Relaxed surfaces of CsLa3Ir3Si10 (Amm2)

Miller indices refer to the conventional cell with roughly a = 4.3 Å, b = 4.3 Å, c = 74.5 Å. A slab's termination, or an adsorbate's site, needn't be the most stable one. Unless it was free, the lattice is the bulk crystal's, which may come from another functional.

A (100) slab with Ir2La6Si16 beyond the crystal's formula (Cs5Ir17La21Si66), relaxed in r2SCAN:
109
Lattice="4.3118 0 0 2.1559 37.3705 0 0 0 29.1945" pbc="T T F"
Si 4.312 3.345 8.148
Si 2.156 21.343 8.126
Si 4.312 22.704 8.114
Si 2.156 2.214 8.183
Si 2.156 11.984 8.218
Si 4.312 13.127 8.173
Si 4.312 17.955 8.153
La 2.156 15.481 8.286
Ir 2.156 18.962 8.275
La 2.156 25.158 8.334
La 2.156 5.544 8.382
Si 4.312 7.992 8.71
Si 4.312 27.714 8.669
Cs 4.312 0.083 9.899
Si 2.156 8.025 10.21
Si 2.156 27.649 10.178
La 4.312 10.624 10.282
Si 4.312 16.424 10.282
Si 2.156 17.861 10.299
La 4.312 20.408 10.301
Si 2.156 22.698 10.332
Ir 4.312 23.761 10.333
Si 2.156 13.041 10.401
Ir 4.312 14.057 10.426
Si 4.312 26.099 10.394
Si 2.156 3.044 10.473
Ir 4.312 4.108 10.459
Si 4.312 6.422 10.457
La 4.312 30.073 10.596
Cs 4.312 34.073 12.261
Ir 2.156 9.01 12.415
Si 2.156 11.387 12.449
Si 2.156 21.243 12.442
Ir 2.156 28.658 12.397
Si 2.156 1.528 12.456
Si 4.312 2.873 12.51
La 2.156 5.58 12.542
Si 4.312 7.969 12.488
Si 4.312 12.893 12.478
La 2.156 15.539 12.479
Si 4.312 17.84 12.454
Ir 2.156 18.88 12.452
Si 4.312 22.712 12.46
La 2.156 25.277 12.496
Si 4.312 27.571 12.499
Si 2.156 31.142 12.534
Si 2.156 2.916 14.597
Ir 4.312 4.042 14.597
Si 4.312 6.455 14.597
Si 2.156 7.987 14.597
La 4.312 10.559 14.597
Si 2.156 12.906 14.597
Ir 4.312 13.95 14.597
Si 4.312 16.344 14.597
Si 2.156 17.85 14.597
La 4.312 20.391 14.597
Si 2.156 22.718 14.597
Ir 4.312 23.767 14.597
Si 4.312 26.154 14.597
Si 2.156 27.662 14.597
La 4.312 30.13 14.597
Si 2.156 32.406 14.597
Cs 2.156 37.201 14.597
Si 2.156 1.528 16.739
Si 4.312 2.873 16.685
La 2.156 5.58 16.652
Si 4.312 7.969 16.707
Si 2.156 11.387 16.746
Si 4.312 12.893 16.717
La 2.156 15.539 16.716
Si 4.312 17.84 16.74
Ir 2.156 18.88 16.742
Si 4.312 22.712 16.735
La 2.156 25.277 16.699
Si 4.312 27.571 16.695
Si 2.156 31.142 16.66
Ir 2.156 9.01 16.78
Si 2.156 21.243 16.753
Ir 2.156 28.658 16.798
Cs 4.312 34.073 16.933
La 4.312 30.073 18.598
Si 2.156 3.044 18.722
Ir 4.312 4.108 18.735
Si 4.312 6.422 18.738
Si 2.156 13.041 18.793
Ir 4.312 14.057 18.769
Si 4.312 26.099 18.801
La 4.312 10.624 18.913
Si 4.312 16.424 18.913
Si 2.156 17.861 18.895
La 4.312 20.408 18.893
Si 2.156 22.698 18.863
Ir 4.312 23.761 18.862
Si 2.156 8.025 18.984
Si 2.156 27.649 19.017
Cs 4.312 0.083 19.296
Si 4.312 7.992 20.484
Si 4.312 27.714 20.525
La 2.156 5.544 20.813
La 2.156 15.481 20.908
Ir 2.156 18.962 20.919
La 2.156 25.158 20.86
Si 2.156 2.214 21.011
Si 4.312 3.345 21.046
Si 2.156 11.984 20.977
Si 4.312 13.127 21.021
Si 4.312 17.955 21.042
Si 2.156 21.343 21.068
Si 4.312 22.704 21.08

A (100) slab with Cs4La6 beyond the crystal's formula (Cs9Ir15La21Si50), relaxed in r2SCAN:
95
Lattice="4.3118 0 0 2.1559 37.3705 0 0 0 33.4661" pbc="T T F"
Cs 4.312 33.482 7.375
Cs 4.312 1.395 9.594
La 4.312 10.511 10.697
La 4.312 20.224 10.689
La 4.312 29.936 10.732
Cs 4.312 33.984 12.273
Si 2.156 2.258 12.385
Si 4.312 3.468 12.429
Ir 2.156 9.233 12.38
Si 4.312 12.95 12.408
Ir 2.156 18.912 12.363
Si 4.312 22.64 12.409
Ir 2.156 28.592 12.423
Si 4.312 8.118 12.547
Si 2.156 11.6 12.521
La 2.156 15.495 12.54
Si 4.312 17.8 12.494
Si 2.156 21.286 12.519
La 2.156 25.199 12.542
Si 4.312 27.488 12.494
La 2.156 5.763 12.577
Si 2.156 31.028 12.614
Cs 4.311 0.251 14.359
Si 2.156 8.142 14.534
Si 2.156 17.838 14.526
Si 4.312 6.67 14.589
Si 2.156 12.974 14.602
Ir 4.312 13.998 14.582
Si 4.312 16.377 14.572
Si 2.156 22.665 14.596
Ir 4.312 23.684 14.583
Si 4.312 26.056 14.578
Si 2.156 27.532 14.566
La 4.312 29.972 14.632
Si 2.156 3.202 14.667
Ir 4.312 4.305 14.671
La 4.312 10.63 14.666
La 4.312 20.32 14.659
Si 2.156 32.287 14.682
Si 2.156 1.739 16.733
Si 4.312 3.09 16.733
La 2.156 5.763 16.733
Si 4.312 8.072 16.733
Ir 2.156 9.116 16.733
Si 2.156 11.497 16.733
Si 4.312 12.979 16.733
La 2.156 15.512 16.733
Si 4.312 17.77 16.733
Ir 2.156 18.811 16.733
Si 2.156 21.197 16.733
Si 4.312 22.667 16.733
La 2.156 25.214 16.733
Si 4.312 27.493 16.733
Ir 2.156 28.565 16.733
Si 2.156 31.017 16.733
Cs 4.312 34.285 16.733
Si 2.156 3.202 18.799
Ir 4.312 4.305 18.795
La 4.312 10.63 18.8
La 4.312 20.32 18.807
La 4.312 29.972 18.834
Si 2.156 32.287 18.784
Si 4.312 6.67 18.877
Si 2.156 8.142 18.932
Si 2.156 12.974 18.864
Ir 4.312 13.998 18.884
Si 4.312 16.377 18.894
Si 2.156 17.838 18.94
Si 2.156 22.665 18.87
Ir 4.312 23.684 18.883
Si 4.312 26.056 18.889
Si 2.156 27.532 18.9
Cs 4.311 0.251 19.107
La 2.156 5.763 20.889
Si 4.312 8.118 20.919
Si 2.156 11.6 20.945
La 2.156 15.495 20.926
Si 2.156 21.286 20.947
La 2.156 25.199 20.924
Si 2.156 31.028 20.852
Si 4.312 3.468 21.037
Si 4.312 17.8 20.972
Si 4.312 27.488 20.972
Ir 2.156 28.592 21.043
Si 2.156 2.258 21.081
Ir 2.156 9.233 21.087
Si 4.312 12.95 21.058
Ir 2.156 18.912 21.103
Si 4.312 22.64 21.057
Cs 4.312 33.984 21.193
La 4.312 29.936 22.734
La 4.312 10.511 22.769
La 4.312 20.224 22.777
Cs 4.312 1.395 23.872
Cs 4.312 33.482 26.091

A (100) slab with Cs4 beyond the crystal's formula (Cs9Ir15La15Si50), relaxed in r2SCAN:
89
Lattice="4.3118 0 0 2.1559 37.3705 0 0 0 33.4661" pbc="T T F"
Cs 4.308 1.566 9.587
Cs 4.312 29.928 9.831
Cs 4.312 33.948 12.171
Si 2.156 2.303 12.364
Si 4.312 8.259 12.445
Si 2.156 11.641 12.436
Si 4.312 13.008 12.416
Si 4.312 17.957 12.42
Si 2.156 21.35 12.427
Si 4.312 22.7 12.404
Si 4.312 27.579 12.4
Si 4.312 3.491 12.456
La 2.156 15.544 12.536
Ir 2.156 18.968 12.544
La 2.156 25.19 12.527
Ir 2.156 28.629 12.522
La 2.156 5.824 12.585
Ir 2.156 9.265 12.557
Si 2.156 30.987 12.674
Cs 4.312 0.282 14.356
Si 4.312 26.134 14.54
Si 4.312 6.722 14.574
Si 2.156 8.168 14.582
La 4.312 10.703 14.602
Si 2.156 13.024 14.574
Ir 4.312 14.062 14.611
Si 4.312 16.433 14.551
Si 2.156 17.876 14.571
La 4.312 20.398 14.588
Si 2.156 22.719 14.581
Ir 4.312 23.763 14.61
Si 2.156 27.567 14.579
Si 2.156 32.312 14.606
Si 2.157 3.248 14.65
Ir 4.313 4.356 14.67
La 4.312 29.981 14.652
Si 2.157 1.79 16.733
Si 4.312 3.14 16.733
La 2.156 5.793 16.733
Si 4.312 8.147 16.733
Ir 2.156 9.173 16.733
Si 2.156 11.528 16.733
Si 4.312 13.016 16.733
La 2.156 15.551 16.733
Si 4.312 17.858 16.733
Ir 2.156 18.882 16.733
Si 2.156 21.234 16.733
Si 4.312 22.715 16.733
La 2.156 25.234 16.733
Si 4.312 27.516 16.733
Ir 2.156 28.585 16.733
Si 2.156 31.047 16.733
Cs 4.312 34.271 16.733
Si 2.157 3.248 18.816
Ir 4.313 4.356 18.796
La 4.312 29.981 18.814
Si 4.312 6.722 18.892
Si 2.156 8.168 18.884
La 4.312 10.703 18.864
Si 2.156 13.024 18.892
Ir 4.312 14.062 18.855
Si 4.312 16.433 18.915
Si 2.156 17.876 18.895
La 4.312 20.398 18.878
Si 2.156 22.719 18.885
Ir 4.312 23.763 18.856
Si 4.312 26.134 18.926
Si 2.156 27.567 18.887
Si 2.156 32.312 18.86
Cs 4.312 0.282 19.11
Si 2.156 30.987 20.792
La 2.156 5.824 20.881
Ir 2.156 9.265 20.909
La 2.156 15.544 20.931
Ir 2.156 18.968 20.922
La 2.156 25.19 20.939
Ir 2.156 28.629 20.945
Si 4.312 3.491 21.01
Si 4.312 8.259 21.021
Si 2.156 11.641 21.03
Si 4.312 17.957 21.046
Si 2.156 21.35 21.039
Si 2.156 2.303 21.102
Si 4.312 13.008 21.051
Si 4.312 22.7 21.062
Si 4.312 27.579 21.066
Cs 4.312 33.948 21.295
Cs 4.312 29.928 23.635
Cs 4.308 1.566 23.879

A (100) slab with CsIr3La3Si6 beyond the crystal's formula (Cs7Ir21La21Si66), relaxed in r2SCAN:
115
Lattice="4.3118 0 0 2.1559 37.3705 0 0 0 29.1945" pbc="T T F"
Cs 4.312 33.479 7.508
Si 4.312 8.202 8.106
Si 2.156 11.57 8.131
Si 4.312 12.941 8.136
Si 4.312 17.923 8.114
Si 2.156 21.309 8.119
Si 4.312 22.667 8.124
Si 4.312 27.607 8.081
La 2.156 15.498 8.238
La 2.156 25.162 8.223
Ir 2.156 9.204 8.3
Ir 2.156 18.928 8.262
Ir 2.156 28.608 8.275
La 2.156 5.838 8.374
Si 2.156 30.928 8.466
Cs 4.312 0.536 9.772
Si 4.312 16.382 10.247
Si 4.312 26.124 10.232
Si 2.156 3.332 10.339
Ir 4.312 4.325 10.282
Si 4.312 6.65 10.311
Si 2.156 8.112 10.332
La 4.312 10.636 10.311
Si 2.156 12.961 10.284
Ir 4.312 14.008 10.322
Si 2.156 17.828 10.285
La 4.312 20.371 10.295
Si 2.156 22.691 10.279
Ir 4.312 23.747 10.314
Si 2.156 27.547 10.311
Si 2.156 32.288 10.339
La 4.312 29.943 10.419
Si 2.156 1.856 12.306
Si 4.312 3.171 12.407
Si 4.312 8.063 12.447
Si 2.156 11.484 12.442
La 2.156 15.505 12.449
Si 4.312 17.815 12.426
Ir 2.156 18.857 12.434
Si 2.156 21.222 12.429
Si 4.312 22.696 12.442
Cs 4.312 34.266 12.398
La 2.156 5.693 12.493
Ir 2.156 9.116 12.468
Si 4.312 12.964 12.451
La 2.156 25.235 12.452
Si 4.312 27.533 12.505
Ir 2.156 28.596 12.453
Si 2.156 31.062 12.509
Cs 4.312 0.182 14.597
Si 2.156 3.092 14.597
Ir 4.312 4.198 14.597
Si 4.312 6.56 14.597
Si 2.156 8.063 14.597
La 4.312 10.624 14.597
Si 2.156 12.954 14.597
Ir 4.312 13.999 14.597
Si 4.312 16.372 14.597
Si 2.156 17.838 14.597
La 4.312 20.356 14.597
Si 2.156 22.683 14.597
Ir 4.312 23.72 14.597
Si 4.312 26.087 14.597
Si 2.156 27.586 14.597
La 4.312 30.05 14.597
Si 2.156 32.366 14.597
La 2.156 5.693 16.701
Si 4.312 8.063 16.747
Ir 2.156 9.116 16.727
Si 4.312 12.964 16.744
La 2.156 15.505 16.745
La 2.156 25.235 16.742
Si 4.312 27.533 16.689
Ir 2.156 28.596 16.741
Si 2.156 31.062 16.686
Si 4.312 3.171 16.788
Si 2.156 11.484 16.753
Si 4.312 17.815 16.769
Ir 2.156 18.857 16.76
Si 2.156 21.222 16.766
Si 4.312 22.696 16.752
Cs 4.312 34.266 16.797
Si 2.156 1.856 16.888
La 4.312 29.943 18.775
Si 2.156 3.332 18.856
Ir 4.312 4.325 18.912
Si 4.312 6.65 18.883
Si 2.156 8.112 18.862
La 4.312 10.636 18.883
Si 2.156 12.961 18.91
Ir 4.312 14.008 18.872
Si 4.312 16.382 18.947
Si 2.156 17.828 18.909
La 4.312 20.371 18.899
Si 2.156 22.691 18.915
Ir 4.312 23.747 18.881
Si 2.156 27.547 18.884
Si 2.156 32.288 18.855
Si 4.312 26.124 18.963
Cs 4.312 0.536 19.422
Si 2.156 30.928 20.728
La 2.156 5.838 20.821
Ir 2.156 9.204 20.895
Ir 2.156 18.928 20.933
Ir 2.156 28.608 20.919
La 2.156 15.498 20.957
La 2.156 25.162 20.972
Si 4.312 8.202 21.089
Si 2.156 11.57 21.064
Si 4.312 12.941 21.058
Si 4.312 17.923 21.08
Si 2.156 21.309 21.075
Si 4.312 22.667 21.07
Si 4.312 27.607 21.114
Cs 4.312 33.479 21.686
